Relaxed structures from a DFT study of the recoil ejection of H from the surface of Si(100)-(2×1), with one H on each dimer atom

They can include metastable forms, forms that only their symmetry keeps from distorting, and reference structures, such as a clean host or a free molecule. Many lattices were held, and may come from another functional. Learned potentials proposed many of the starting structures, and made any amorphous part.

A slab (24 H and 56 Si atoms), relaxed in r2SCAN with the first 32 atoms held:
80
Lattice="10.8715 0 0 0 10.8715 0 0 0 24.3" pbc="T T F"
H 0.806 0.806 2.006
H 6.239 0.804 2
H 1.912 1.912 2.006
H 7.35 1.914 2
H 3.524 3.524 2.006
H 8.957 3.522 2
H 4.63 4.63 2.006
H 10.068 4.632 2
H 0.804 6.239 2
H 6.242 6.242 2.006
H 7.348 7.348 2.006
H 1.914 7.35 2
H 3.522 8.957 2
H 8.959 8.959 2.006
H 4.632 10.068 2
H 10.066 10.066 2.006
Si 0 0 2.928
Si 5.436 0 2.928
Si 2.718 2.718 2.928
Si 8.154 2.718 2.928
Si 0 5.436 2.928
Si 5.436 5.436 2.928
Si 2.718 8.154 2.928
Si 8.154 8.154 2.928
Si 4.077 1.359 4.287
Si 9.513 1.359 4.287
Si 1.359 4.077 4.287
Si 6.795 4.077 4.287
Si 4.077 6.795 4.287
Si 9.513 6.795 4.287
Si 1.359 9.513 4.287
Si 6.795 9.513 4.287
Si 8.13 0.023 5.644
Si 5.459 2.695 5.644
Si 10.848 2.741 5.644
Si 8.177 5.412 5.644
Si 2.695 5.459 5.644
Si 0.023 8.13 5.644
Si 5.412 8.177 5.644
Si 2.741 10.848 5.644
Si 1.359 1.359 6.918
Si 4.077 4.077 6.918
Si 6.795 6.795 6.917
Si 9.513 9.513 6.917
Si 6.795 1.359 7.085
Si 9.512 4.077 7.085
Si 1.359 6.795 7.085
Si 4.077 9.512 7.085
Si 0 0 8.233
Si 2.718 2.718 8.233
Si 5.436 5.436 8.233
Si 8.154 8.153 8.233
Si 5.436 0 8.486
Si 8.154 2.717 8.487
Si 0 5.436 8.486
Si 2.718 8.153 8.486
Si 9.59 1.281 9.726
Si 4 1.436 9.726
Si 1.436 4 9.726
Si 6.717 4.154 9.726
Si 4.154 6.718 9.726
Si 9.435 6.872 9.726
Si 6.872 9.435 9.726
Si 1.282 9.59 9.727
Si 2.21 0.508 10.945
Si 0.507 2.21 10.945
Si 4.928 3.225 10.945
Si 3.226 4.928 10.945
Si 7.647 5.943 10.945
Si 5.944 7.646 10.946
Si 10.364 8.661 10.945
Si 8.661 10.364 10.945
H 2.589 0.13 12.339
H 0.129 2.588 12.339
H 5.306 2.847 12.339
H 2.847 5.306 12.339
H 8.025 5.564 12.339
H 5.566 8.025 12.34
H 10.742 8.283 12.339
H 8.282 10.743 12.339
